Relaxed structures from a DFT study of S substituting for Ir at the metastable form of the coincidence interface of IrAl(110) with O-terminated α-quartz SiO2(0001)

They can include metastable forms and reference structures, such as a clean host or a free molecule. Learned potentials proposed many of the starting structures, and made any amorphous part.

A slab (Al63Ir63O72Si30), relaxed in r2SCAN with the first 38 atoms held:
228
Lattice="0 8.4671 0 -14.9678 0 0 0 0 36.99" pbc="T T F"
Si -12.256 1.557 15.006
Si -9.775 5.786 15.06
Si -14.774 5.717 15.226
Si -7.332 1.705 15.258
Si -2.222 1.683 15.301
Si -4.748 5.97 15.283
O -13.635 0.93 15.491
O -1.036 4.882 15.821
O -11.019 5.281 15.92
O -5.954 1.797 16.132
O -8.52 5.962 16.1
O -3.39 6.124 16.163
O -8.517 1.455 16.341
O -11.308 1.643 16.339
O -3.344 1.231 16.429
O -0.981 1.627 16.401
O -5.862 5.511 16.428
O -13.757 5.891 16.5
Al -14.227 0.885 17.113
Al -2.142 5.131 17.144
Al -4.931 0.855 17.307
Al -7.631 5.021 17.32
Al -10.831 0.613 17.726
Al -10.921 5.033 17.654
Al -1.972 0.691 17.846
Al -7.91 0.736 17.88
Al -13.835 4.81 17.919
Ir -12.252 2.88 18.032
Al -4.904 4.964 17.968
Ir -9.26 7.102 18.038
Ir -6.34 2.924 18.108
Ir -0.523 2.973 18.095
Ir -9.247 3.054 18.079
Ir -3.344 3.057 18.126
Ir -12.515 7.248 18.087
Ir -3.443 7.165 18.106
Ir -0.326 7.245 18.101
Ir -6.288 7.28 18.102
O -8.825 2.95 6.508
O -11.393 7.228 6.536
O -6.109 7.23 6.503
O -13.981 2.893 6.641
O -3.602 3.051 6.624
O -1.386 7.302 6.615
O -4.643 2.228 7.545
O -7.114 6.482 7.523
O -9.701 2.216 7.65
O -12.215 6.388 7.644
O -2.3 6.43 7.62
O -14.852 2.11 7.75
Si -8.729 3.463 8.039
Si -6.168 7.696 8.049
Si -11.306 7.661 8.092
Si -13.902 3.359 8.188
Si -3.753 3.426 8.189
Si -1.387 7.649 8.195
O -6.807 0.615 8.498
O -9.347 4.849 8.511
O -12.014 0.506 8.648
O -14.563 4.717 8.694
O -4.457 4.767 8.684
O -2.091 0.485 8.782
O -7.456 3.129 8.975
O -9.996 7.358 8.988
O -12.626 3.03 9.116
O -5.001 7.325 9.101
O -0.149 7.266 9.153
O -2.621 3.029 9.27
Si -6.963 1.738 9.638
Si -9.468 5.978 9.652
Si -12.073 1.656 9.774
Si -14.564 5.89 9.799
Si -4.51 5.943 9.78
Si -2.113 1.63 9.91
O -10.606 1.928 10.39
O -5.558 2.005 10.402
O -13.079 6.16 10.365
O -8.036 6.237 10.365
O -3.054 6.184 10.44
O -0.651 1.861 10.549
O -8.055 1.227 10.709
O -10.539 5.471 10.75
O -13.095 1.179 10.94
O -5.55 5.532 10.95
O -0.587 5.447 11.011
O -3.148 1.181 11.08
Si -9.485 1.392 11.428
Si -11.977 5.677 11.45
Si -7.044 5.706 11.531
Si -4.631 1.5 11.63
Si -2.055 5.718 11.626
Si -14.516 1.445 11.659
O -9.9 8.418 12.018
O -12.431 4.272 12.09
O -7.538 4.277 12.092
O -5.273 0.187 12.311
O -2.619 4.384 12.343
O -0.016 0.109 12.436
O -9.352 2.457 12.633
O -11.878 6.803 12.601
O -14.395 2.653 12.723
O -1.999 6.885 12.739
O -4.547 2.647 12.768
O -7.026 6.763 12.76
Si -10.857 7.893 13.214
Si -13.339 3.731 13.31
Si -8.476 3.652 13.253
Si -6.182 7.951 13.445
Si -3.587 3.738 13.456
Si -1.028 7.921 13.506
O -11.647 0.684 13.802
O -9.444 4.783 13.838
O -14.136 4.96 13.962
O -7.189 0.518 14.16
O -1.986 0.581 14.17
O -4.54 4.838 14.159
O -12.412 3.055 14.429
O -9.993 7.245 14.399
O -7.553 3.094 14.463
O -2.668 3.042 14.599
O -5.19 7.35 14.589
O -0.245 7.177 14.692
Ir -9.374 0.67 20.044
Al -13.837 2.768 19.978
Al -10.838 2.796 20.02
Ir -12.36 4.906 20.046
Al -10.863 7.021 19.956
Al -7.858 7.015 20.05
Al -1.871 7.023 20.027
Ir -12.339 0.678 20.075
Ir -6.377 0.694 20.108
Ir -3.383 0.686 20.086
Ir -0.398 0.716 20.096
Al -7.858 2.807 20.063
Al -4.867 2.784 20.083
Al -1.897 2.817 20.119
Ir -9.376 4.923 20.071
Ir -6.379 4.92 20.092
Ir -3.368 4.94 20.135
Ir -0.376 4.911 20.08
Al -13.871 7.045 20.096
Al -4.875 7.048 20.11
Al -13.841 0.697 22.135
Al -10.877 0.685 22.127
Al -7.875 0.687 22.139
Al -1.888 0.694 22.146
Al -13.863 4.91 22.124
Al -10.853 4.917 22.119
Al -7.891 4.92 22.139
Al -4.876 0.69 22.165
Ir -12.359 2.807 22.168
Ir -9.372 2.784 22.172
Ir -6.372 2.802 22.206
Ir -3.387 2.802 22.22
Ir -0.375 2.795 22.207
Al -4.878 4.923 22.153
Al -1.865 4.92 22.17
Ir -12.353 7.014 22.162
Ir -9.375 7.042 22.166
Ir -6.384 7.029 22.195
Ir -3.368 7.035 22.211
Ir -0.392 7.043 22.188
Ir -12.354 0.679 24.252
Ir -9.372 0.681 24.269
Ir -6.381 0.675 24.276
Ir -3.379 0.675 24.288
Ir -0.378 0.681 24.282
Al -13.855 2.794 24.32
Al -10.868 2.791 24.295
Al -7.871 2.795 24.276
Al -4.871 2.796 24.345
Al -1.879 2.797 24.313
Ir -12.356 4.906 24.254
Ir -9.375 4.908 24.258
Ir -6.384 4.915 24.272
Ir -3.374 4.916 24.287
Ir -0.374 4.911 24.287
Al -13.856 7.033 24.256
Al -10.845 7.035 24.261
Al -7.893 7.037 24.291
Al -4.892 7.034 24.277
Al -1.864 7.034 24.32
Ir -3.42 7.047 26.34
Ir -12.345 7.059 26.278
Al -13.86 0.69 26.433
Al -7.875 0.677 26.421
Al -4.919 0.703 26.416
Al -1.858 0.679 26.405
Ir -12.349 2.768 26.366
Ir -9.332 2.795 26.36
Ir -6.411 2.798 26.385
Ir -3.356 2.788 26.418
Ir -0.407 2.805 26.43
Al -13.819 4.904 26.415
Al -10.89 4.902 26.394
Al -7.889 4.934 26.386
Al -4.888 4.902 26.373
Al -1.876 4.92 26.422
Ir -9.394 7.047 26.367
Ir -6.384 7.045 26.366
Ir -0.326 7.032 26.378
Al -10.859 0.696 26.452
Ir -3.401 0.666 28.441
Ir -12.367 4.733 28.432
Ir -9.367 5.018 28.403
Ir -6.412 4.958 28.402
Ir -3.401 4.962 28.42
Al -1.987 7.033 28.419
Ir -9.375 0.57 28.517
Ir -6.353 0.644 28.537
Ir -0.42 0.573 28.493
Ir -12.376 0.893 28.536
Ir -0.366 5.029 28.453
Al -10.643 2.849 28.592
Al -4.905 2.865 28.567
Al -10.997 6.959 28.576
Al -4.903 6.976 28.558
Al -7.851 7.053 28.624
Al -14.073 2.805 28.701
Ir -13.562 7.025 28.694
Ir -7.916 2.762 28.834
Ir -1.832 2.821 29.038
Al -10.852 0.665 30.416
Al -7.894 4.572 30.352
Al -1.911 4.84 30.379
Al -4.843 0.631 30.474
Al -1.955 0.854 30.49
Al -0.161 7.108 30.461

A slab (Al63Ir62O72SSi30), relaxed in r2SCAN with the first 38 atoms held:
228
Lattice="0 8.4671 0 -14.9678 0 0 0 0 36.99" pbc="T T F"
Si -12.256 1.557 15.006
Si -9.775 5.786 15.06
Si -14.774 5.717 15.226
Si -7.332 1.705 15.258
Si -2.222 1.683 15.301
Si -4.748 5.97 15.283
O -13.635 0.93 15.491
O -1.036 4.882 15.821
O -11.019 5.281 15.92
O -5.954 1.797 16.132
O -8.52 5.962 16.1
O -3.39 6.124 16.163
O -8.517 1.455 16.341
O -11.308 1.643 16.339
O -3.344 1.231 16.429
O -0.981 1.627 16.401
O -5.862 5.511 16.428
O -13.757 5.891 16.5
Al -14.227 0.885 17.113
Al -2.142 5.131 17.144
Al -4.931 0.855 17.307
Al -7.631 5.021 17.32
Al -10.831 0.613 17.726
Al -10.921 5.033 17.654
Al -1.972 0.691 17.846
Al -7.91 0.736 17.88
Al -13.835 4.81 17.919
Ir -12.252 2.88 18.032
Al -4.904 4.964 17.968
Ir -9.26 7.102 18.038
Ir -6.34 2.924 18.108
Ir -0.523 2.973 18.095
Ir -9.247 3.054 18.079
Ir -3.344 3.057 18.126
Ir -12.515 7.248 18.087
Ir -3.443 7.165 18.106
Ir -0.326 7.245 18.101
Ir -6.288 7.28 18.102
O -8.825 2.949 6.51
O -11.396 7.224 6.539
O -6.106 7.233 6.503
O -13.982 2.894 6.642
O -3.6 3.053 6.623
O -1.382 7.308 6.615
O -4.643 2.232 7.542
O -7.114 6.486 7.521
O -12.217 6.386 7.649
O -2.3 6.435 7.615
O -9.701 2.217 7.653
O -14.853 2.111 7.751
Si -8.728 3.465 8.039
Si -6.167 7.699 8.048
Si -11.309 7.66 8.094
Si -13.905 3.359 8.19
Si -3.752 3.429 8.188
Si -1.387 7.651 8.195
O -6.804 0.62 8.496
O -9.346 4.852 8.509
O -12.017 0.507 8.646
O -14.565 4.717 8.695
O -4.455 4.771 8.681
O -2.091 0.487 8.783
O -7.456 3.132 8.976
O -9.999 7.36 8.991
O -12.63 3.03 9.119
O -5.001 7.328 9.101
O -0.151 7.266 9.156
O -2.623 3.031 9.271
Si -6.963 1.74 9.638
Si -9.469 5.979 9.652
Si -12.076 1.655 9.774
Si -14.566 5.89 9.801
Si -4.51 5.945 9.779
Si -2.114 1.633 9.911
O -10.609 1.926 10.392
O -5.56 2.007 10.404
O -13.081 6.161 10.367
O -8.038 6.237 10.367
O -3.055 6.187 10.442
O -0.652 1.865 10.55
O -8.058 1.226 10.706
O -10.541 5.468 10.749
O -13.098 1.176 10.941
O -5.551 5.532 10.948
O -0.589 5.447 11.013
O -3.148 1.183 11.081
Si -9.486 1.392 11.428
Si -11.978 5.676 11.45
Si -7.045 5.706 11.531
Si -4.633 1.5 11.631
Si -2.058 5.718 11.627
Si -14.518 1.444 11.66
O -9.899 8.418 12.019
O -12.433 4.271 12.089
O -7.537 4.276 12.092
O -5.273 0.185 12.309
O -2.623 4.382 12.339
O -0.022 0.108 12.433
O -9.353 2.458 12.632
O -11.876 6.801 12.601
O -14.395 2.649 12.726
O -2.001 6.88 12.744
O -4.55 2.644 12.772
O -7.026 6.762 12.761
Si -10.857 7.892 13.214
Si -13.339 3.73 13.311
Si -8.476 3.652 13.253
Si -6.182 7.95 13.444
Si -3.588 3.737 13.457
Si -1.03 7.919 13.506
O -11.648 0.683 13.802
O -9.444 4.783 13.837
O -14.137 4.959 13.962
O -7.188 0.519 14.159
O -1.988 0.58 14.171
O -4.54 4.837 14.16
O -12.41 3.055 14.429
O -9.993 7.245 14.4
O -7.554 3.094 14.463
O -2.667 3.042 14.598
O -5.19 7.35 14.588
O -0.243 7.177 14.691
Ir -9.375 0.666 20.045
Al -13.834 2.766 19.977
Al -10.839 2.792 20.021
Al -10.864 7.017 19.959
Al -1.868 7.023 20.03
Ir -12.338 0.673 20.08
Ir -6.381 0.694 20.104
Ir -3.382 0.684 20.084
Ir -0.395 0.715 20.096
Al -7.861 2.805 20.061
Al -4.869 2.783 20.08
Al -1.895 2.816 20.115
Ir -12.359 4.904 20.05
Ir -9.378 4.919 20.073
Ir -6.382 4.919 20.09
Ir -3.368 4.94 20.131
Ir -0.372 4.909 20.082
Al -13.868 7.042 20.1
Al -7.861 7.013 20.052
Al -4.877 7.048 20.109
Al -13.839 0.689 22.139
Al -10.874 0.676 22.131
Al -7.875 0.681 22.139
Al -1.884 0.69 22.142
Al -13.856 4.91 22.129
Al -10.851 4.913 22.122
Al -7.893 4.919 22.141
Al -4.883 4.925 22.146
Al -4.885 0.688 22.156
Ir -12.357 2.796 22.173
Ir -9.37 2.777 22.172
Ir -6.379 2.803 22.2
Ir -3.388 2.803 22.207
Ir -0.372 2.794 22.203
Al -1.869 4.925 22.164
Ir -12.349 7.01 22.18
Ir -9.378 7.034 22.173
Ir -6.386 7.027 22.194
Ir -3.371 7.036 22.207
Ir -0.385 7.041 22.194
Ir -12.349 0.67 24.274
Ir -9.371 0.672 24.267
Ir -6.388 0.676 24.27
Ir -3.39 0.68 24.267
Ir -0.369 0.677 24.281
Al -13.852 2.789 24.315
Al -10.862 2.785 24.291
Al -7.873 2.791 24.289
Al -4.884 2.799 24.31
Al -1.88 2.798 24.29
Ir -12.343 4.891 24.263
Ir -9.371 4.9 24.263
Ir -6.384 4.916 24.277
Ir -3.39 4.918 24.278
Ir -0.378 4.915 24.276
Al -13.834 7.027 24.289
Al -10.858 7.025 24.297
Al -7.898 7.034 24.295
Al -4.889 7.036 24.286
Al -1.869 7.035 24.312
Al -1.901 0.683 26.337
Al -13.792 0.67 26.433
Al -10.852 0.679 26.446
Al -4.908 0.694 26.42
Ir -12.348 2.771 26.375
Ir -9.346 2.779 26.352
Ir -6.38 2.778 26.372
Ir -3.389 2.794 26.377
Ir -0.424 2.811 26.397
Al -13.815 4.904 26.361
Al -10.827 4.898 26.428
Al -7.874 4.92 26.39
Al -4.913 4.924 26.406
Al -1.919 4.928 26.375
Ir -12.324 7.018 26.382
Ir -9.379 7.049 26.387
Ir -0.337 7.039 26.392
Ir -6.396 7.072 26.36
Ir -3.408 7.057 26.353
Al -7.888 0.685 26.458
Ir -0.441 0.69 28.379
Ir -12.414 4.798 28.445
Ir -6.422 4.945 28.402
Ir -9.287 4.961 28.416
Ir -3.376 5.044 28.435
Ir -0.378 4.957 28.376
Ir -3.367 0.627 28.454
Ir -6.324 0.717 28.549
Ir -9.417 0.838 28.505
Al -1.859 7.051 28.521
Ir -12.303 0.898 28.605
Al -13.954 2.8 28.573
Al -4.823 2.92 28.558
Al -4.941 6.993 28.561
Al -7.885 7.097 28.633
Al -7.853 2.827 28.684
Al -10.766 2.954 28.663
Al -10.967 6.846 28.714
Ir -1.948 2.842 28.832
Ir -13.777 7.093 28.759
S -10.768 8.466 30.278
Al -1.848 4.634 30.39
Al -13.884 5.369 30.391
Al -14.149 0.249 30.481
Al -4.796 0.686 30.458
Al -1.844 1.118 30.518

A slab (Al63Ir63O72Si30), relaxed in r2SCAN with the first 38 atoms held:
228
Lattice="0 8.4671 0 -14.9678 0 0 0 0 36.99" pbc="T T F"
Si -12.256 1.557 15.006
Si -9.775 5.786 15.06
Si -14.774 5.717 15.226
Si -7.332 1.705 15.258
Si -2.222 1.683 15.301
Si -4.748 5.97 15.283
O -13.635 0.93 15.491
O -1.036 4.882 15.821
O -11.019 5.281 15.92
O -5.954 1.797 16.132
O -8.52 5.962 16.1
O -3.39 6.124 16.163
O -8.517 1.455 16.341
O -11.308 1.643 16.339
O -3.344 1.231 16.429
O -0.981 1.627 16.401
O -5.862 5.511 16.428
O -13.757 5.891 16.5
Al -14.227 0.885 17.113
Al -2.142 5.131 17.144
Al -4.931 0.855 17.307
Al -7.631 5.021 17.32
Al -10.831 0.613 17.726
Al -10.921 5.033 17.654
Al -1.972 0.691 17.846
Al -7.91 0.736 17.88
Al -13.835 4.81 17.919
Ir -12.252 2.88 18.032
Al -4.904 4.964 17.968
Ir -9.26 7.102 18.038
Ir -6.34 2.924 18.108
Ir -0.523 2.973 18.095
Ir -9.247 3.054 18.079
Ir -3.344 3.057 18.126
Ir -12.515 7.248 18.087
Ir -3.443 7.165 18.106
Ir -0.326 7.245 18.101
Ir -6.288 7.28 18.102
O -8.826 2.95 6.51
O -11.394 7.228 6.538
O -6.11 7.23 6.505
O -13.983 2.894 6.642
O -3.604 3.051 6.626
O -1.387 7.302 6.617
O -4.645 2.228 7.546
O -7.115 6.482 7.524
O -12.215 6.388 7.646
O -2.301 6.43 7.621
O -9.701 2.216 7.651
O -14.852 2.11 7.752
Si -8.729 3.463 8.041
Si -11.306 7.661 8.094
Si -6.169 7.696 8.051
Si -13.903 3.359 8.189
Si -3.754 3.426 8.191
Si -1.388 7.649 8.197
O -6.808 0.615 8.5
O -9.348 4.848 8.514
O -12.015 0.506 8.65
O -14.562 4.718 8.696
O -4.458 4.767 8.685
O -2.092 0.485 8.783
O -7.457 3.129 8.977
O -9.995 7.358 8.989
O -12.626 3.03 9.116
O -5.003 7.325 9.103
O -0.15 7.266 9.155
O -2.622 3.029 9.271
Si -6.963 1.738 9.64
Si -9.468 5.979 9.654
Si -12.074 1.656 9.775
Si -14.565 5.89 9.801
Si -4.511 5.943 9.781
Si -2.114 1.631 9.911
O -10.606 1.928 10.391
O -5.558 2.005 10.403
O -13.08 6.162 10.367
O -8.036 6.237 10.366
O -3.054 6.185 10.441
O -0.652 1.862 10.549
O -8.055 1.227 10.712
O -10.54 5.472 10.752
O -13.096 1.18 10.942
O -0.589 5.447 11.013
O -5.55 5.531 10.952
O -3.148 1.181 11.081
Si -9.486 1.392 11.43
Si -11.978 5.676 11.452
Si -7.045 5.705 11.532
Si -4.632 1.498 11.632
Si -2.057 5.717 11.627
Si -14.517 1.444 11.66
O -9.902 8.417 12.017
O -12.434 4.27 12.089
O -7.54 4.275 12.091
O -5.275 0.184 12.309
O -2.622 4.382 12.341
O -0.018 0.107 12.434
O -9.354 2.455 12.636
O -11.878 6.801 12.604
O -14.396 2.65 12.726
O -2 6.881 12.743
O -4.549 2.644 12.771
O -7.027 6.761 12.763
Si -10.858 7.892 13.215
Si -13.34 3.73 13.31
Si -8.477 3.651 13.254
Si -6.182 7.95 13.445
Si -3.588 3.737 13.457
Si -1.029 7.92 13.506
O -11.647 0.684 13.802
O -9.444 4.783 13.837
O -14.137 4.96 13.962
O -7.189 0.519 14.159
O -1.986 0.582 14.169
O -4.54 4.838 14.159
O -12.411 3.055 14.429
O -9.993 7.245 14.4
O -7.553 3.095 14.464
O -2.668 3.043 14.6
O -5.19 7.35 14.589
O -0.244 7.177 14.692
Ir -9.377 0.67 20.046
Al -13.834 2.768 19.978
Al -10.839 2.795 20.023
Al -10.864 7.02 19.959
Al -1.866 7.024 20.028
Ir -12.338 0.676 20.084
Ir -6.38 0.695 20.102
Ir -3.382 0.686 20.08
Ir -0.393 0.718 20.096
Al -7.862 2.808 20.06
Al -4.867 2.785 20.08
Al -1.893 2.818 20.116
Ir -12.359 4.906 20.054
Ir -9.381 4.922 20.075
Ir -6.383 4.92 20.088
Ir -3.366 4.942 20.129
Ir -0.37 4.911 20.083
Al -13.868 7.045 20.1
Al -7.863 7.014 20.052
Al -4.877 7.048 20.104
Al -13.84 0.695 22.142
Al -10.877 0.683 22.137
Al -7.877 0.684 22.134
Al -1.883 0.694 22.139
Al -13.856 4.914 22.135
Al -10.853 4.919 22.129
Al -7.894 4.922 22.14
Al -4.882 4.924 22.143
Al -4.881 0.691 22.152
Ir -12.358 2.805 22.18
Ir -9.371 2.784 22.174
Ir -6.38 2.804 22.196
Ir -3.385 2.804 22.203
Ir -0.369 2.797 22.206
Al -1.864 4.924 22.165
Ir -12.35 7.017 22.184
Ir -9.382 7.041 22.174
Ir -6.385 7.029 22.188
Ir -3.372 7.037 22.199
Ir -0.384 7.043 22.193
Ir -12.354 0.685 24.282
Ir -9.368 0.68 24.271
Ir -6.386 0.678 24.259
Ir -3.387 0.685 24.265
Ir -0.373 0.679 24.281
Al -13.857 2.798 24.329
Al -10.863 2.795 24.29
Al -7.872 2.794 24.291
Al -4.879 2.798 24.308
Al -1.872 2.799 24.296
Ir -12.348 4.904 24.278
Ir -9.368 4.908 24.266
Ir -6.385 4.913 24.272
Ir -3.388 4.909 24.27
Ir -0.375 4.918 24.285
Al -13.833 7.034 24.288
Al -10.866 7.033 24.302
Al -7.888 7.035 24.277
Al -4.886 7.034 24.277
Al -1.89 7.036 24.286
Ir -3.409 7.049 26.331
Ir -6.395 7.063 26.346
Al -10.831 0.683 26.427
Al -7.873 0.69 26.442
Al -4.918 0.686 26.4
Al -1.881 0.684 26.355
Ir -12.333 2.798 26.387
Ir -9.355 2.798 26.356
Ir -6.376 2.775 26.366
Ir -3.375 2.791 26.386
Ir -0.413 2.809 26.419
Al -13.798 4.92 26.422
Al -10.833 4.921 26.434
Al -7.864 4.913 26.407
Al -4.91 4.921 26.392
Al -1.912 4.923 26.378
Ir -12.35 7.042 26.397
Ir -9.359 7.036 26.362
Ir -0.376 7.034 26.352
Al -13.825 0.687 26.456
Ir -3.393 0.601 28.405
Ir -9.332 0.718 28.447
Ir -9.299 4.898 28.423
Ir -6.398 4.926 28.401
Ir -0.382 4.9 28.421
Ir -3.385 5.059 28.42
Ir -6.317 0.711 28.545
Ir -0.449 0.722 28.477
Ir -12.281 0.771 28.499
Ir -12.302 4.854 28.494
Al -1.838 7.048 28.509
Al -13.841 2.803 28.564
Al -4.807 2.9 28.565
Al -10.745 7.019 28.633
Al -4.95 6.992 28.555
Al -10.788 2.829 28.701
Al -7.834 2.802 28.696
Ir -13.912 7.058 28.655
Al -7.833 7.054 28.656
Ir -2.01 2.831 28.857
Al -1.916 4.649 30.387
Al -13.871 0.348 30.457
Al -4.794 0.671 30.48
Al -2.045 1.079 30.499
Al -13.843 5.308 30.456
Ir -12.237 7.078 30.555
